Relaxed surfaces of CsLa12Zn6Ge5AsO13 (P2/m)

Miller indices refer to the conventional cell with roughly a = 7.2 Å, b = 4.1 Å, c = 51.4 Å, beta = 90.1°. A slab's termination, or an adsorbate's site, needn't be the most stable one. Unless it was free, the lattice is the bulk crystal's, which may come from another functional.

A (21-2) slab (8 As, 8 Cs, 40 Ge, 96 La, 104 O and 48 Zn atoms), relaxed in r2SCAN with the first 121 atoms held:
304
Lattice="10.9748 0 0 4.543 51.6074 0 0 0 28.1341" pbc="T T F"
As 6.974 29.049 11.942
O 4.637 33.813 11.928
La 8.55 46.997 11.937
La 10.229 1.952 12.118
La 7.731 4.858 12.107
O 11.683 18.218 12.144
Ge 9.325 22.964 12.106
La 3.062 12.788 12.246
La 4.626 31.435 12.156
La 6.314 50.129 12.205
O 7.667 2.514 12.271
La 13.265 34.473 12.318
Ge 5.421 7.37 12.352
La 8.568 42.308 12.434
O 6.241 47.631 12.375
O 3.064 10.408 12.489
Zn 11.688 15.22 12.454
Ge 10.917 36.892 12.529
Zn 7.019 23.115 12.596
O 13.274 32.102 12.569
Zn 6.214 44.735 12.637
Cs 4.639 26.078 12.715
O 8.566 39.928 12.674
Zn 3.064 7.422 12.793
O 11.687 12.229 12.756
Zn 13.234 29.041 12.834
Ge 9.336 15.264 12.901
O 6.979 20.054 12.861
O 6.214 41.749 12.941
La 11.685 9.848 12.996
Zn 8.565 36.936 12.976
O 3.037 4.526 13.055
La 6.988 17.684 13.112
Ge 14.832 44.786 13.079
La 2.964 2.027 13.226
La 6.216 39.369 13.185
O 12.585 49.643 13.159
La 4.652 20.721 13.275
Ge 10.928 29.193 13.324
O 8.57 33.939 13.286
La 12.522 47.299 13.324
La 10.024 50.204 13.312
La 0.728 5.16 13.493
O 4.64 18.344 13.503
As 2.303 23.107 13.488
La 8.579 31.566 13.538
La 6.99 12.93 13.598
O 10.112 47.927 13.646
Ge 9.335 7.532 13.686
La 6.214 34.588 13.668
O 0.769 2.74 13.786
O 6.991 10.558 13.84
Zn 4.639 15.355 13.804
La 12.491 42.441 13.782
O 7.835 51.338 13.837
Zn 10.881 23.231 13.875
O 6.202 32.207 13.896
Ge 3.871 37.024 13.884
O 12.496 40.06 14.029
Zn 10.147 44.881 13.995
Zn 6.986 7.55 14.139
O 4.637 12.372 14.105
Cs 8.566 26.216 14.067
O 10.931 20.224 14.238
O 9.298 1.093 14.297
Ge 2.286 15.407 14.25
Zn 6.252 29.2 14.259
Zn 12.494 37.077 14.33
O 10.142 41.873 14.294
O 5.389 49.691 14.348
La 4.641 9.99 14.352
Ge 7.797 44.899 14.448
O 7.02 4.505 14.488
La 10.919 17.844 14.466
La 10.143 39.501 14.536
La 8.554 20.865 14.596
As 3.854 29.324 14.646
O 12.492 34.087 14.632
La 5.43 47.271 14.641
La 7.109 2.227 14.822
La 4.611 5.132 14.81
O 8.563 18.492 14.848
Ge 6.205 23.239 14.81
La 10.917 13.063 14.949
La 12.481 31.71 14.86
La 14.169 50.404 14.909
O 4.547 2.788 14.975
La 10.145 34.748 15.022
Ge 2.301 7.645 15.056
La 5.448 42.583 15.138
O 14.096 47.905 15.079
O 10.919 10.683 15.193
Zn 8.568 15.495 15.158
Ge 7.797 37.167 15.233
Zn 3.899 23.39 15.3
O 10.154 32.377 15.273
Zn 14.068 45.01 15.341
Cs 12.494 26.353 15.419
O 5.446 40.202 15.378
Zn 10.919 7.696 15.497
O 8.567 12.504 15.46
Zn 10.114 29.316 15.538
Ge 6.216 15.539 15.605
O 3.859 20.329 15.565
O 14.069 42.023 15.645
La 8.565 10.123 15.7
Zn 5.445 37.211 15.68
O 10.891 4.801 15.759
La 3.868 17.958 15.816
Ge 11.712 45.061 15.782
La 10.819 2.302 15.929
La 14.071 39.643 15.889
O 9.465 49.918 15.863
La 12.507 20.996 15.978
Ge 7.808 29.467 16.028
O 5.45 34.214 15.99
La 9.402 47.574 16.028
La 6.904 50.479 16.016
La 8.583 5.435 16.197
O 12.495 18.619 16.206
As 10.158 23.382 16.192
La 2.146 12.303 8.405
Ge 8.117 14.829 8.512
Zn 10.433 14.918 8.589
O 2.279 10.068 8.657
Ge 13.58 44.357 8.669
Zn 4.908 44.401 8.797
O 11.087 11.707 8.994
O 6.221 19.652 9.029
Ge 12.649 22.403 9.032
As 9.693 28.827 8.998
Zn 11.988 28.765 9.098
O 4.334 0.514 9.183
La 11.052 9.397 9.155
La 6.175 17.377 9.179
Cs 7.623 25.473 9.195
O 11.824 49.215 9.152
Ge 8.811 7.038 9.257
O 2.217 3.905 9.447
La 4.026 20.34 9.419
O 7.806 33.529 9.418
La 11.684 46.891 9.375
Ge 3.239 36.378 9.518
La 2.25 1.642 9.629
La 10.981 4.575 9.616
Zn 3.781 15.017 9.628
La 7.752 31.287 9.609
La 9.638 49.968 9.62
La 6.18 12.561 9.742
O 4.055 18.036 9.726
O 10.812 2.354 9.818
La 5.593 34.23 9.802
La 11.661 41.979 9.904
O 9.642 47.532 9.933
Ge 1.407 15.002 10.041
Zn 9.14 44.446 10.046
O 3.765 12.054 10.051
Zn 10.626 22.891 10.065
O 5.662 31.93 10.136
Zn 6.653 7.105 10.162
O 6.048 10.341 10.152
Ge 6.806 44.58 10.219
La 3.849 9.593 10.335
Zn 12.054 36.709 10.323
O 11.618 39.731 10.274
Zn 5.197 28.745 10.396
Ge 2.927 29.066 10.408
La 6.014 1.883 10.508
O 9.489 41.468 10.47
O 6.046 4.195 10.594
La 10.053 17.484 10.577
O 9.94 19.701 10.553
La 7.756 20.467 10.606
La 9.435 39.153 10.647
La 3.834 4.884 10.828
As 5.455 22.749 10.765
La 4.601 47.093 10.797
O 4.466 49.4 10.813
Ge 1.537 7.248 10.884
La 10.119 12.635 10.913
O 7.698 17.984 10.857
La 13.131 49.955 10.851
Zn 7.841 15.097 10.97
Cs 11.835 25.897 10.969
La 11.623 31.39 11.022
O 11.511 33.61 11.003
La 9.316 34.362 11.002
Ge 7.093 36.769 11.049
Zn 2.99 22.957 11.051
Zn 13.366 44.59 11.117
O 13.198 47.621 11.069
O 3.926 2.436 11.2
O 10.119 10.232 11.192
La 4.612 42.14 11.229
O 10.935 51.164 11.197
O 9.251 31.887 11.27
Zn 10.05 7.263 11.383
O 7.792 12.154 11.436
Zn 9.44 28.853 11.424
Ge 5.416 15.077 11.487
Zn 4.652 36.888 11.477
La 7.747 9.736 11.645
O 3.089 19.964 11.595
O 13.242 41.702 11.617
O 1.442 0.817 11.655
O 4.532 39.949 11.657
Ge 10.965 44.626 11.671
O 8.52 49.457 11.66
La 3.071 17.574 11.774
La 13.315 39.226 11.836
O 10.163 4.28 11.852
La 11.679 20.561 11.894
La 5.461 31.867 16.234
La 3.818 13.205 16.299
O 6.97 48.151 16.283
La 3.09 34.864 16.358
O 0.173 0.007 16.479
O 8.612 2.974 16.474
Ge 6.168 7.805 16.464
O 3.89 10.729 16.517
O 1.625 12.484 16.479
O 3.068 32.457 16.546
La 9.386 42.692 16.491
Ge 11.722 37.347 16.65
Zn 1.508 15.541 16.657
Zn 7.705 23.54 16.705
O 9.342 40.274 16.701
Cs 5.479 26.512 16.805
Zn 7.083 45.167 16.751
O 6.197 1.267 16.937
La 1.546 10.291 16.905
O 7.875 20.554 16.87
O 7.014 42.198 16.942
O 13.207 49.996 16.934
Zn 3.767 7.841 17.018
O 3.934 4.811 17.065
Ge 10.04 15.667 17.086
La 7.82 18.065 17.128
O 5.627 18.833 17.132
La 5.519 21.042 17.116
Zn 3.18 29.422 17.063
Zn 9.294 37.335 17.163
La 7.013 39.795 17.22
La 4.002 2.477 17.283
O 1.692 3.032 17.321
La 1.557 5.339 17.337
O 9.433 34.438 17.279
Ge 4.62 45.183 17.251
La 13.299 47.547 17.306
As 11.678 29.606 17.426
La 7.697 13.277 17.487
La 9.37 31.962 17.526
O 11.086 48.237 17.54
O 7.189 32.726 17.591
La 7.082 34.951 17.555
La 11.119 50.548 17.626
O 7.645 10.963 17.666
Ge 3.212 23.679 17.704
Zn 5.077 15.729 17.811
Zn 11.884 23.678 17.804
La 13.283 42.837 17.799
Ge 10.327 7.851 17.916
O 5.516 12.699 17.859
O 11.504 20.518 18.014
O 11.085 42.087 17.985
Zn 10.48 45.326 17.972
Zn 7.993 7.985 18.09
Zn 6.477 29.524 18.066
Ge 4.746 37.425 18.09
O 13.368 40.375 18.081
O 7.49 4.899 18.201
La 5.472 10.451 18.229
La 11.553 18.19 18.328
O 6.32 50.077 18.317
O 13.092 34.392 18.413
La 10.955 39.865 18.396
La 7.494 2.463 18.514
La 9.397 21.141 18.523
Zn 13.346 37.423 18.53
La 6.151 47.856 18.517
La 14.882 50.789 18.505
Ge 2.921 16.058 18.618
O 9.34 18.909 18.705
Cs 9.208 26.922 18.717
La 13.122 32.094 18.707
O 14.916 48.526 18.688
La 5.449 5.54 18.759
La 10.965 35.055 18.944
Ge 8.322 45.392 18.878
O 8.256 0.31 18.952
O 5.309 3.216 18.983
Zn 5.136 23.717 19.02
La 6.081 43.032 18.978
As 7.421 23.57 19.141
Ge 4.453 29.92 19.114
O 10.929 32.766 19.088
O 6.048 40.722 19.14
Zn 1.25 8.03 19.337
Ge 3.553 8.075 19.467
Zn 6.697 37.512 19.54
O 3.879 42.36 19.477
Ge 9.014 37.586 19.624
La 4.012 40.124 19.727
Cs 2.564 27.088 20.095

A (211) slab (8 As, 8 Cs, 40 Ge, 96 La, 104 O and 48 Zn atoms), relaxed in r2SCAN with the first 135 atoms held:
304
Lattice="10.9748 0 0 2.9282 51.4272 0 0 0 29.6281" pbc="T T F"
O 1.443 0.559 12.436
La 3.83 9.41 12.531
La 6.184 17.228 12.531
O 10.877 33.398 12.543
O 4.626 47.128 12.451
O 3.832 11.798 12.67
O 6.196 19.615 12.681
Zn 8.499 28.543 12.685
Zn 10.879 36.397 12.716
Ge 13.217 44.208 12.697
La 4.699 49.622 12.677
Ge 1.481 7.014 12.848
Zn 3.833 14.8 12.843
Zn 6.146 22.641 12.797
O 8.539 31.607 12.907
O 10.881 39.39 12.89
O 3.828 17.808 13.01
La 8.53 33.988 13.032
La 10.877 41.781 13.022
La 10.229 1.596 13.132
La 3.819 20.191 13.136
O 10.14 3.897 13.162
Ge 6.193 28.615 13.193
Zn 10.106 6.96 13.298
Ge 1.481 14.773 13.292
La 8.528 38.758 13.303
La 10.907 46.65 13.335
O 7.667 2.126 13.372
O 8.527 41.14 13.438
O 10.111 9.977 13.476
Cs 3.832 25.558 13.457
O 10.97 48.991 13.542
La 7.731 4.466 13.579
La 10.11 12.358 13.612
Ge 6.182 36.344 13.623
Zn 8.532 44.157 13.617
Ge 1.47 22.501 13.722
La 3.844 30.925 13.779
O 8.498 47.219 13.753
La 8.409 49.521 13.782
La 7.761 9.336 13.893
La 10.108 17.128 13.882
O 3.835 33.308 13.905
O 7.757 11.727 14.025
O 10.099 19.509 14.008
Zn 12.492 28.475 14.118
Zn 3.83 36.317 14.071
Ge 6.183 44.103 14.067
La 2.964 1.495 14.238
Ge 5.421 6.909 14.218
Zn 7.759 14.72 14.198
Zn 10.139 22.574 14.229
O 12.442 31.502 14.234
O 3.831 39.319 14.244
O 7.76 17.719 14.372
La 12.454 33.889 14.384
La 3.833 41.707 14.383
O 3.037 3.989 14.464
La 7.772 20.103 14.521
As 10.094 28.536 14.52
O 6.22 50.558 14.479
Ge 5.406 14.701 14.647
La 3.815 46.415 14.632
Zn 3.064 6.89 14.662
La 12.456 38.686 14.661
O 3.774 48.851 14.724
O 3.064 9.887 14.833
Cs 7.759 25.481 14.814
O 12.454 41.074 14.795
O 0.769 2.11 14.904
La 0.728 4.546 14.996
La 3.062 12.276 14.967
Ge 10.111 36.261 14.981
Zn 12.454 44.071 14.966
O 9.298 0.403 15.149
As 5.423 22.425 15.109
La 7.746 30.859 15.107
La 0.71 9.254 15.245
La 3.064 17.073 15.244
O 12.481 46.972 15.164
O 7.757 33.243 15.256
O 0.712 11.643 15.384
O 3.076 19.459 15.394
Zn 5.379 28.388 15.399
Zn 7.759 36.242 15.43
Ge 10.097 44.052 15.41
La 12.554 49.466 15.39
Zn 3.026 22.486 15.51
Ge 9.335 6.859 15.561
Zn 11.688 14.645 15.557
O 5.419 31.452 15.62
O 7.761 39.235 15.604
O 11.683 17.653 15.723
La 5.41 33.833 15.746
La 7.757 41.626 15.735
La 7.109 1.44 15.846
La 11.674 20.036 15.849
O 7.02 3.742 15.876
Ge 3.073 28.46 15.906
Zn 6.986 6.804 16.011
Ge 9.336 14.617 16.005
La 5.408 38.603 16.016
La 7.787 46.495 16.049
O 4.547 1.97 16.086
O 6.991 9.822 16.19
Cs 11.686 25.403 16.171
O 5.407 40.984 16.152
La 4.611 4.311 16.293
La 6.99 12.203 16.325
Ge 3.062 36.189 16.336
Zn 5.412 44.002 16.33
O 7.851 48.836 16.256
Ge 9.325 22.346 16.435
La 11.699 30.77 16.492
O 5.378 47.064 16.466
La 5.289 49.366 16.496
La 4.641 9.18 16.606
La 6.988 16.973 16.596
O 11.69 33.153 16.618
O 4.637 11.571 16.738
O 6.979 19.354 16.721
Zn 9.372 28.32 16.831
Zn 11.685 36.161 16.785
Ge 3.063 43.948 16.78
Ge 2.301 6.754 16.931
Zn 4.639 14.564 16.912
Zn 7.019 22.418 16.943
O 9.322 31.347 16.947
La 10.819 1.34 16.951
O 11.686 39.163 16.958
O 4.64 17.564 17.085
La 9.334 33.733 17.097
La 11.688 41.552 17.097
O 10.891 3.834 17.177
O 3.1 50.403 17.193
Ge 11.973 44.487 8.272
Zn 3.302 44.506 8.383
Cs 3.205 25.889 8.772
As 5.024 29.02 8.837
Zn 7.294 28.761 8.991
O 10.135 39.662 9.042
La 10.084 41.937 9.106
Ge 5.575 36.845 9.232
La 7.94 38.974 9.431
La 10.094 46.897 9.355
O 10.239 49.226 9.507
O 7.964 41.285 9.649
Zn 7.546 44.353 9.648
Ge 5.215 44.485 9.785
La 2.99 31.249 9.878
O 4.371 0.674 9.99
La 9.209 17.451 10.031
Zn 3.414 36.529 10.025
O 8.047 47.465 9.989
Cs 7.328 25.236 10.068
O 2.963 33.489 10.093
La 8.052 49.913 10.08
O 9.323 19.706 10.175
Zn 11.473 28.64 10.216
Zn 6.524 14.841 10.346
Ge 9.185 28.622 10.321
Ge 4.205 14.935 10.353
O 11.825 31.765 10.458
La 11.746 34.094 10.486
La 2.995 41.908 10.481
La 2.253 1.703 10.604
O 7.162 18.063 10.566
Ge 4.855 22.685 10.632
La 11.665 38.906 10.625
O 2.893 39.676 10.591
La 7.123 20.369 10.654
Zn 11.754 44.339 10.727
O 2.222 3.965 10.801
Ge 9.419 36.47 10.767
O 11.619 41.388 10.785
La 2.992 46.845 10.807
O 10.823 2.354 10.886
O 2.266 10.141 10.96
La 2.251 12.427 11.023
La 10.971 4.576 11.053
Ge 8.841 7.08 11.163
Zn 4.777 28.556 11.234
La 6.896 31.12 11.246
Zn 6.972 36.393 11.215
O 11.588 47.332 11.155
O 2.859 49.118 11.194
Ge 9.357 44.303 11.282
La 11.528 49.673 11.318
La 11.045 9.487 11.37
Zn 10.864 14.789 11.353
La 2.248 17.268 11.369
La 6.016 1.797 11.53
O 11.101 11.818 11.573
O 4.535 31.584 11.567
O 6.819 33.316 11.562
O 6.99 39.449 11.594
O 10.815 17.772 11.666
O 2.111 19.5 11.651
Zn 2.787 22.795 11.695
As 2.313 28.592 11.739
La 4.639 34.068 11.681
La 6.983 41.844 11.689
Ge 8.477 14.831 11.782
O 9.329 50.808 11.845
La 10.911 20.25 11.851
La 4.628 38.865 11.932
La 6.973 46.645 11.872
O 6.044 4.062 11.982
Zn 6.657 6.997 12.012
Cs 10.882 25.496 11.973
O 6.912 49.068 12.016
O 4.65 41.294 12.105
Ge 2.255 36.379 12.215
Zn 4.656 44.248 12.183
O 3.925 2.224 12.306
La 3.83 4.703 12.324
As 8.587 22.526 12.327
La 6.138 12.351 12.415
La 10.859 31.023 12.428
O 6.059 10.11 12.457
La 4.658 19.941 17.204
La 9.379 38.611 17.215
O 9.458 40.852 17.171
As 6.938 28.473 17.271
La 11.688 46.259 17.305
O 11.593 48.737 17.321
Zn 10.862 6.714 17.446
Ge 2.291 14.571 17.409
O 10.87 9.666 17.521
O 8.606 1.893 17.612
Zn 8.861 43.965 17.616
O 9.474 46.899 17.645
La 10.892 12.096 17.695
O 6.189 0.153 17.782
La 8.544 4.316 17.757
As 2.21 22.284 17.843
La 4.615 30.722 17.782
Ge 7.046 36.144 17.848
La 8.535 9.118 17.939
La 10.884 16.897 17.94
Zn 1.727 28.166 17.901
O 8.529 11.51 18.034
O 10.986 19.35 18.033
O 2.446 31.471 17.958
O 4.706 33.204 17.959
O 8.698 17.623 18.061
O 4.415 39.145 18.053
La 9.502 49.165 18.099
La 3.99 1.288 18.311
Ge 6.16 6.656 18.345
La 2.294 33.69 18.259
Zn 4.662 36.173 18.258
La 4.473 41.475 18.258
O 1.684 1.842 18.433
Zn 8.55 14.569 18.415
La 8.649 19.837 18.381
Zn 10.748 22.336 18.413
Cs 4.614 25.86 18.43
O 3.93 3.628 18.473
Ge 6.677 43.881 18.464
La 2.291 38.536 18.605
La 4.548 46.386 18.576
O 13.251 40.822 18.668
O 4.695 48.607 18.742
La 1.551 4.116 18.821
O 3.898 9.572 18.842
O 13.296 46.996 18.826
Zn 3.763 6.622 18.901
Ge 6.104 14.479 18.855
Ge 10.675 28.478 18.947
O 1.649 11.284 19.041
La 3.852 12.055 19.003
La 8.388 30.586 18.968
La 13.264 49.259 19.024
La 1.547 9.053 19.148
O 8.342 32.908 19.052
La 3.791 16.878 19.153
O 3.744 19.186 19.197
Zn 4.061 22.364 19.307
Ge 6.337 22.654 19.281
Ge 11.316 36.031 19.274
Zn 8.999 36.123 19.284
La 7.466 1.048 19.548
O 1.6 17.467 19.512
O 6.172 31.269 19.467
O 7.47 3.495 19.639
Zn 1.138 14.448 19.598
La 6.309 33.511 19.609
O 11.147 50.287 19.636
La 1.563 19.716 19.739
Ge 10.302 6.475 19.842
Zn 7.971 6.609 19.978
O 7.552 9.673 19.977
O 5.279 1.735 20.12
Cs 9.126 25.437 20.053
La 7.576 11.985 20.196
La 5.423 4.063 20.273
Ge 9.955 14.091 20.39
La 5.433 9.023 20.523
O 5.382 11.296 20.588
Zn 8.118 22.071 20.636
As 10.377 21.688 20.76
Zn 1.24 6.454 21.245
Ge 3.543 6.471 21.354

A (102) slab (4 As, 4 Cs, 20 Ge, 48 La, 52 O and 24 Zn atoms), relaxed in r2SCAN with the first 77 atoms held:
152
Lattice="4.1377 0 0 0 53.4086 0 0 0 32.2265" pbc="T T F"
Cs 2.069 25.712 12.648
Zn 0 28.864 12.94
O 0 11.476 12.981
O 2.069 41.99 12.989
Zn 2.069 6.53 13.148
O 0 19.627 13.117
Zn 0 37.066 13.145
O 2.069 50.146 13.238
Ge 2.069 14.696 13.31
Ge 0 45.197 13.312
La 0 9.172 13.634
La 2.069 39.697 13.644
O 0 0.024 13.821
La 0 17.333 13.793
La 2.069 47.786 13.849
O 2.069 3.569 13.942
O 0 34.179 13.974
La 0 51.039 13.988
La 2.069 20.548 14.148
As 2.069 29.296 14.143
La 2.069 1.321 14.446
La 0 31.888 14.649
Ge 0 23.128 14.658
O 2.069 18.251 14.791
O 0 48.664 14.783
La 0 4.494 15.022
La 2.069 35.103 14.957
La 0 12.715 15.12
La 2.069 43.246 15.121
Ge 2.069 7.188 15.438
Ge 0 37.726 15.453
Zn 2.069 15.352 15.614
O 2.069 32.807 15.6
Zn 0 45.88 15.624
Zn 2.069 23.538 15.722
O 0 2.263 15.762
O 0 10.414 15.776
O 2.069 40.947 15.783
Cs 0 26.704 16.113
O 2.069 12.462 16.444
Zn 2.069 29.87 16.505
O 0 42.994 16.45
O 0 51.146 16.465
Zn 0 7.528 16.602
O 2.069 20.602 16.627
Zn 2.069 38.057 16.612
Ge 0 15.682 16.774
Ge 2.069 46.221 16.788
La 2.069 10.163 17.106
La 0 40.694 17.107
La 0 48.914 17.205
La 2.069 18.306 17.27
O 0 4.745 17.443
O 2.069 35.158 17.435
La 0 21.521 17.577
Ge 0 30.28 17.569
La 2.069 52.087 17.781
As 2.069 24.113 18.084
La 2.069 32.86 18.079
La 0 2.369 18.239
O 0 19.23 18.252
O 2.069 49.839 18.285
La 2.069 5.623 18.378
La 0 36.075 18.433
O 0 53.385 18.406
La 2.069 13.712 18.582
La 0 44.237 18.593
Ge 0 8.212 18.915
Ge 2.069 38.712 18.916
O 2.069 3.263 18.988
Zn 0 16.342 19.082
O 0 33.781 19.109
Zn 2.069 46.879 19.079
O 2.069 11.419 19.238
O 0 41.933 19.246
Zn 0 24.545 19.286
Cs 2.069 27.697 19.578
La 0 10.842 8.475
Zn 2.069 13.337 8.479
Zn 0 43.92 8.813
Cs 0 24.299 8.974
O 0 8.718 9.165
O 2.069 10.621 9.627
Ge 0 13.817 9.694
Zn 2.069 27.875 9.726
Ge 2.069 44.267 9.695
O 0 49.069 9.909
O 2.069 18.617 10.016
La 2.069 8.237 10.262
La 2.069 16.382 10.467
Ge 0 28.447 10.459
La 0 46.966 10.456
La 0 19.536 10.716
O 0 2.721 10.83
O 2.069 33.172 10.842
La 2.069 50.074 10.823
As 2.069 22.149 10.991
La 2.069 31.017 11.288
O 0 17.192 11.4
O 2.069 47.768 11.442
O 0 51.503 11.433
La 0 0.449 11.475
La 2.069 3.655 11.463
La 0 34.16 11.56
La 2.069 11.786 11.717
La 0 42.194 11.819
Ge 0 6.217 11.878
Ge 2.069 36.631 12.019
O 2.069 1.234 12.145
Zn 0 14.381 12.09
Zn 2.069 44.833 12.1
O 0 31.718 12.245
O 2.069 9.472 12.342
Zn 0 22.584 12.303
O 0 40.172 12.617
O 0 13.234 19.603
O 0 21.631 19.94
Zn 0 30.841 19.932
O 2.069 43.936 19.886
Zn 2.069 8.575 20.127
Zn 0 38.989 20.142
O 2.069 52.175 20.081
Ge 2.069 16.754 20.196
Ge 0 47.194 20.347
La 0 11.214 20.407
La 2.069 41.617 20.5
La 0 19.25 20.674
O 0 1.905 20.792
O 2.069 5.642 20.784
O 0 36.23 20.817
La 2.069 49.754 20.764
La 0 52.959 20.751
La 2.069 22.373 20.924
As 2.069 31.396 21.062
La 2.069 3.335 21.403
O 2.069 20.203 21.383
O 0 50.688 21.395
La 0 33.785 21.507
La 0 6.444 21.77
Ge 0 24.773 21.757
La 2.069 36.951 21.778
La 2.069 45.177 21.958
O 2.069 34.788 22.22
O 0 4.34 22.315
Zn 2.069 25.479 22.396
Ge 2.069 9.142 22.531
Ge 0 39.616 22.523
O 2.069 42.792 22.609
O 0 44.693 23.052
Zn 0 9.49 23.413
Zn 2.069 40.043 23.693
La 0 42.574 23.738
